Relaxed surfaces of PtBi11MoTa3O28 (P1)

Miller indices refer to the conventional cell with roughly a = 8.0 Å, b = 10.8 Å, c = 7.6 Å, alpha = 90.3°, beta = 89.9°, gamma = 90.3°. A slab's termination, or an adsorbate's site, needn't be the most stable one. Unless it was free, the lattice is the bulk crystal's, which may come from another functional.

A (110) slab (22 Bi, 2 Mo, 56 O, 2 Pt and 6 Ta atoms), relaxed in r2SCAN with the first 38 atoms held:
88
Lattice="7.6282 0 0 -0.0393 13.3474 0 0 0 28.8324" pbc="T T F"
O 7.239 7.192 12.48
O 7.262 0.629 12.603
O 4.119 0.908 12.655
O 1.631 4.223 12.774
O 4.057 7.473 12.789
O 6.109 4.242 12.875
O 1.682 10.843 13.001
O 6.264 10.994 13.106
Bi 3.465 9.567 13.514
Bi 3.949 2.797 13.68
Bi 1.897 6.287 13.715
Pt 0.118 9.769 13.822
Bi 1.915 13.166 13.847
Bi 5.773 6.618 14.019
Bi 5.927 12.924 14.05
Bi 7.57 3.381 14.092
O 1.743 8.595 14.429
O 6.217 8.653 14.668
O 2.375 1.809 14.861
O 5.589 2.135 14.897
O 0.242 5.5 14.985
O 3.393 5.567 15.113
O 0.213 12.678 15.124
O 3.345 12.367 15.248
O 5.66 6.051 16.637
O 7.227 3.679 16.735
O 7.181 10.55 16.688
O 5.643 12.796 16.724
Ta 3.775 5.619 17.041
Bi 5.827 8.883 16.963
Bi 1.837 9.034 16.975
Bi 1.895 2.426 17.067
Ta 7.574 5.601 17.126
Mo 0.045 12.31 17.135
Ta 3.868 12.276 17.085
Bi 5.764 2.165 17.204
O 4.138 10.427 17.181
O 4.11 3.699 17.262
Bi 1.917 8.395 7.654
O 1.948 10.226 8.482
O 3.395 0.908 8.772
O 0.458 7.496 8.835
O 3.437 7.71 8.893
O 5.816 1.191 10.273
O 7.329 12.224 10.281
O 7.341 5.552 10.379
O 5.743 7.913 10.396
Ta 3.852 0.84 10.46
Bi 1.929 10.958 10.482
O 0.399 2.655 10.585
Bi 1.923 4.177 10.625
Mo 7.481 7.513 10.626
Bi 5.857 4.081 10.677
Ta 3.696 7.402 10.735
Ta 7.62 0.756 10.803
O 4.295 5.596 10.817
O 0.413 9.255 10.848
O 4.242 12.2 10.82
Bi 5.826 10.81 10.864
O 1.893 0.348 10.988
O 3.542 2.782 10.983
O 1.913 6.934 11.122
O 3.451 9.409 11.305
O 0.263 7.542 17.036
O 0.288 0.771 17.328
O 1.84 5.262 17.35
O 3.433 7.538 17.533
O 1.769 11.847 17.505
O 3.313 0.867 17.693
O 7.223 5.593 19.014
O 7.213 11.882 19.019
O 1.27 9.248 19.066
O 4.346 5.645 19.174
O 4.006 12.354 19.185
O 1.589 2.439 19.302
O 5.816 8.765 19.308
O 6.099 2.755 19.415
Bi 3.197 1.128 19.918
Bi 4.12 7.606 19.998
Pt 7.582 1.486 20.115
Bi 1.415 11.212 20.11
Bi 5.936 4.653 20.348
Bi 7.468 8.201 20.537
Bi 5.646 11.847 20.547
O 1.403 0.129 20.554
O 6.093 0.436 20.971
O 5.645 7.015 21.291
O 7.509 10.231 21.273

A (110) slab (22 Bi, 2 Mo, 56 O, 2 Pt and 6 Ta atoms), relaxed in r2SCAN with the first 28 atoms held:
88
Lattice="7.6282 0 0 -0.0393 13.3474 0 0 0 28.8773" pbc="T T F"
O 7.239 7.192 12.613
O 7.262 0.629 12.736
O 4.119 0.908 12.788
O 1.631 4.223 12.907
O 4.057 7.473 12.922
O 6.109 4.242 13.008
O 1.682 10.843 13.134
O 6.264 10.994 13.239
Bi 3.465 9.567 13.647
Bi 3.949 2.797 13.813
Bi 1.897 6.287 13.847
Pt 0.118 9.769 13.955
Bi 1.915 13.166 13.98
Bi 7.57 3.381 14.225
Bi 5.773 6.618 14.152
Bi 5.927 12.924 14.183
O 1.743 8.595 14.562
O 6.217 8.653 14.801
O 2.375 1.809 14.994
O 5.589 2.135 15.03
O 0.242 5.5 15.118
O 3.393 5.567 15.246
O 0.213 12.678 15.257
O 3.345 12.367 15.381
O 5.66 6.051 16.77
O 7.181 10.55 16.821
O 7.227 3.679 16.867
O 5.643 12.796 16.857
Bi 1.849 12.841 7.791
Bi 1.829 8.668 7.852
O 1.71 10.73 8.451
O 0.499 0.491 8.876
O 0.426 7.629 8.909
O 3.436 0.087 8.981
O 3.361 8.057 9.088
O 5.732 1.027 10.416
O 7.325 5.543 10.429
O 5.721 7.862 10.532
O 7.343 12.053 10.735
Ta 0.008 0.717 10.811
Ta 3.87 0.699 10.813
O 3.417 2.59 10.831
O 0.312 2.659 10.841
Bi 5.849 4.094 10.844
Bi 1.857 4.155 10.778
Mo 7.46 7.501 10.786
O 4.244 5.597 10.87
Ta 3.653 7.429 10.889
Bi 1.843 11.05 10.914
O 0.392 9.229 10.985
Bi 5.796 10.713 11.142
O 1.908 0.229 11.233
O 1.88 6.898 11.187
O 4.206 12.117 11.354
O 3.376 9.368 11.485
O 0.266 7.508 17.034
Bi 5.784 8.965 16.986
Ta 3.793 5.527 17.157
O 4.106 10.402 17.151
Ta 3.866 12.278 17.241
Bi 1.881 2.471 17.287
O 4.105 3.682 17.283
Ta 7.602 5.595 17.254
Mo 0.076 12.334 17.289
O 0.304 0.819 17.384
Bi 5.749 2.142 17.393
Bi 1.743 8.973 17.407
O 1.873 5.237 17.457
O 1.781 11.874 17.529
O 3.445 7.517 17.776
O 3.268 0.845 17.861
O 7.118 12.065 18.991
O 7.297 5.521 19.097
O 4.381 5.598 19.281
O 4.069 12.27 19.318
O 5.651 9.055 19.377
O 1.561 2.492 19.457
O 5.996 2.88 19.468
O 1.22 8.634 19.471
Bi 4.079 7.603 19.972
Bi 2.971 0.981 20.161
Pt 7.474 1.618 20.223
Bi 6.005 4.706 20.485
Bi 5.758 12.076 20.57
O 1.164 0.224 20.789
Bi 7.218 8.74 20.753
O 5.915 0.684 21.057
O 5.957 7.073 21.099

A (100) slab (22 Bi, 2 Mo, 56 O, 2 Pt and 6 Ta atoms), relaxed in r2SCAN with the first 42 atoms held:
88
Lattice="7.6282 0 0 0.0082 10.618 0 0 0 30.9524" pbc="T T F"
O 3.434 6.895 11.422
O 4.127 4.342 11.845
Bi 5.883 8.077 12.047
Bi 1.962 2.754 12.14
Bi 1.893 8.19 12.147
Bi 5.975 2.439 12.156
O 3.392 1.272 12.777
O 7.236 9.573 12.831
O 0.26 1.596 12.866
O 4.194 9.178 13.151
Bi 3.957 5.232 13.801
O 1.639 6.916 13.937
O 6.117 6.871 14.03
O 2.383 3.733 14.149
Mo 0.092 0.09 14.249
Ta 3.916 0.094 14.188
O 5.691 0.727 14.214
O 1.845 10.206 14.206
O 5.597 3.971 14.374
Bi 7.578 5.45 14.482
O 0.313 1.514 15.46
O 7.247 9.463 15.492
O 3.344 1.285 15.842
Bi 1.905 7.997 15.932
O 4.066 9.502 15.908
Bi 5.772 2.605 16.233
Bi 1.903 2.896 16.282
Bi 5.782 8.078 16.374
O 0.25 6.603 16.471
O 3.401 6.58 16.614
O 7.235 4.096 16.77
O 4.118 3.794 17.204
Bi 3.465 0.118 17.748
O 1.751 9.409 17.893
Pt 0.118 0.093 18.115
O 1.682 1.445 18.108
O 5.669 6.047 18.122
O 6.226 9.311 18.118
O 1.833 4.918 18.205
Ta 7.583 5.394 18.241
Ta 3.784 5.46 18.184
O 6.264 1.503 18.282
O 7.416 8.966 7.178
Bi 1.668 8.118 7.778
O 4.094 9.282 8.05
O 3.662 1.397 8.227
Bi 5.87 8.04 8.2
Bi 5.745 2.497 8.292
Bi 2.143 2.951 8.519
O 3.358 6.495 8.648
O 0.473 6.654 8.817
O 7.224 3.938 8.937
O 4.206 3.761 9.103
O 1.634 9.451 9.525
Bi 3.659 10.477 9.669
Pt 0.064 0.121 9.819
O 6.28 9.271 9.948
O 1.561 1.544 9.99
O 6.113 1.436 10.098
O 1.935 4.615 10.123
Ta 3.851 5.524 10.101
O 5.746 5.961 10.133
Ta 0.026 5.364 10.162
O 0.315 6.847 11.544
O 7.327 4.119 11.775
O 3.555 7.162 19.222
O 0.185 6.94 19.443
O 7.236 4.07 19.574
O 3.782 4.509 20.002
Bi 5.895 7.994 20.008
Bi 1.827 3.154 20.099
Bi 2.007 8.218 20.19
Bi 5.943 2.479 20.344
O 3.741 9.895 20.292
O 0.1 1.485 21.304
O 3.361 1.977 21.286
O 5.796 6.298 21.51
O 1.485 4.56 21.688
O 7.277 9.027 21.724
Ta 3.672 0.266 21.821
O 2.878 7.234 21.887
Bi 3.791 5.397 22.022
O 5.46 0.304 22.291
O 6.117 3.64 22.268
Mo 0.013 0.004 22.434
O 1.944 10.393 22.534
Bi 7.305 5.221 22.628
O 7.38 0.165 24.092

A (001) slab (22 Bi, 2 Mo, 56 O, 2 Pt and 6 Ta atoms), relaxed in r2SCAN with the first 33 atoms held:
88
Lattice="8.0422 0 0 -0.0458 10.6179 0 0 0 28.7422" pbc="T T F"
O 3.992 6.93 11.863
O 5.669 9.384 12.836
O 1.273 3.755 12.896
O 6.464 4.093 12.894
O 2.604 9.383 12.866
Bi 7.569 10.559 12.97
Ta -0.016 5.219 13.286
Bi 3.642 5.427 13.434
Ta 4.007 10.568 13.399
O 5.766 1.167 13.552
O 1.68 6.308 13.593
O 7.038 6.88 13.617
O 3.007 1.478 13.664
O 4.199 6.69 15.078
O 7.956 4.629 15.17
O 4.024 9.933 15.173
Bi 1.888 2.574 15.347
Bi 6.216 2.591 15.271
Bi 6.051 8.064 15.266
Bi 1.973 8.211 15.444
O 3.865 3.788 15.594
O 7.963 1.366 15.725
O 0.051 9.174 15.77
O 2.671 1.08 16.704
O 5.331 1.201 16.731
O 1.451 6.497 16.735
O 6.587 6.574 16.73
Bi 4.302 5.21 17.058
Ta 0.018 5.282 17.086
Mo 4.045 10.568 17.204
Pt 7.911 10.582 17.252
O 6.295 4.065 17.37
O 2.667 9.057 17.363
O 0.056 4.338 7.625
O 3.985 9.948 7.75
Bi 1.818 2.797 7.772
Bi 6.384 2.823 7.825
Bi 5.95 8.367 7.848
O 3.75 3.921 7.866
O 4.183 7.079 7.893
Bi 2.101 8.401 7.875
O 0.154 9.298 8.297
O 8.017 1.579 8.365
O 6.878 6.687 8.932
O 1.67 6.404 9.011
O 2.694 1.236 9.148
O 5.378 1.315 9.139
Bi 3.798 5.452 9.248
Mo 4.074 0.109 9.439
Ta 0.048 5.312 9.366
O 6.468 3.977 9.644
Pt 8.029 0.062 9.744
O 1.482 3.781 9.698
O 2.688 9.089 9.795
O 5.42 9.128 9.755
O 7.965 9.243 11.228
O 4.1 0.398 11.315
O 0.022 5.66 11.282
O 7.775 1.321 11.369
Bi 2.084 2.463 11.385
Bi 5.751 2.702 11.39
O 3.817 3.733 11.379
Bi 6.077 7.788 11.372
Bi 1.948 7.932 11.445
O 1.135 3.747 17.543
O 5.187 9.25 17.727
O 7.822 1.292 18.862
O 7.842 9.27 18.903
O 3.916 0.658 18.979
O 8.002 5.88 18.963
Bi 1.953 2.481 19.062
Bi 5.924 2.532 19.061
O 3.7 3.918 19.061
Bi 1.942 7.918 19.099
Bi 5.964 7.664 19.382
O 3.885 6.75 19.529
O 2.712 9.314 20.432
O 6.912 3.756 20.466
O 1.545 3.846 20.682
Ta 8.014 5.277 20.722
Bi 7.574 10.517 20.651
O 5.869 1.072 20.797
Ta 4.129 10.539 20.782
Bi 3.383 5.117 20.918
O 5.673 9.188 20.879
O 1.601 6.306 21.175
O 6.733 6.476 21.272
O 3.363 0.948 21.946

A (1-10) slab (22 Bi, 2 Mo, 56 O, 2 Pt and 6 Ta atoms), relaxed in r2SCAN with the first 37 atoms held:
88
Lattice="7.6282 0 0 0.0556 13.292 0 0 0 27.7627" pbc="T T F"
O 1.846 7.567 11.395
O 6.32 7.353 11.515
O 5.644 0.528 11.727
Bi 4.004 1.879 12.035
Bi 3.568 8.711 12.083
Bi 5.93 5.205 12.359
Pt 0.221 8.469 12.36
Bi 5.876 11.608 12.381
Bi 1.94 5.235 12.507
Bi 2.006 11.81 12.596
Bi 7.625 1.641 12.708
O 6.165 3.045 13.208
O 1.687 3.137 13.162
O 1.785 9.551 13.172
O 6.367 9.491 13.346
O 7.338 12.47 13.711
O 4.242 5.415 13.904
O 7.284 5.922 13.889
O 4.222 11.967 13.874
O 0.297 1.355 14.99
O 3.449 1.25 15.089
O 3.448 7.8 15.247
Bi 1.952 2.792 15.404
O 1.892 5.594 15.366
O 1.936 12.257 15.35
O 0.316 8.004 15.513
Bi 6.031 9.105 15.459
Bi 2.018 9.365 15.637
Mo 0.148 5.968 15.704
Ta 3.971 6.008 15.658
Ta 0.057 12.614 15.667
Ta 3.887 12.701 15.662
Bi 5.829 2.588 15.804
O 7.294 4.225 15.941
O 5.772 13.206 15.968
O 5.746 6.496 16.061
O 7.325 10.783 16.08
O 4.276 3.538 7.561
O 4.388 10.065 7.557
O 0.41 12.591 8.681
O 3.697 12.692 8.879
O 1.912 3.735 9.028
O 0.409 6.06 8.967
O 7.297 9.188 8.99
Bi 2.068 0.834 9.081
O 3.545 6.094 9.096
Bi 1.995 7.511 9.108
O 2 10.456 9.067
Ta 4.029 10.733 9.124
Ta 3.887 4.14 9.161
Bi 5.765 0.6 9.369
Bi 5.898 7.409 9.395
Mo 0.233 10.883 9.403
O 7.294 2.252 9.498
Ta 0.099 4.147 9.489
O 5.825 4.685 9.571
O 5.87 11.351 9.648
O 4.231 2.141 9.887
O 4.181 8.78 9.933
O 0.409 11.24 11.149
O 2.235 0.56 11.159
O 3.516 4.225 11.337
O 0.324 4.427 11.286
O 3.483 10.77 11.354
O 4.13 10.711 16.206
O 4.119 4.003 16.294
O 0.365 13.22 17.524
O 3.39 6.018 17.619
O 0.32 6.372 17.557
O 3.588 12.807 17.563
O 6.441 2.417 17.826
O 1.888 2.702 17.791
O 1.802 8.94 17.805
O 6.165 8.892 17.782
Bi 3.952 10.685 18.406
Bi 3.506 3.978 18.508
Pt 0.227 3.643 18.626
Bi 6.063 6.798 18.794
Bi 6.096 0.39 18.935
Bi 7.647 9.956 18.903
O 5.873 11.535 18.934
Bi 1.897 7.009 19.078
Bi 1.819 0.25 19.162
O 6.368 4.73 19.247
O 1.672 4.817 19.412
O 2.102 11.486 19.377
O 7.622 7.814 19.873
O 0.013 0.291 20.25
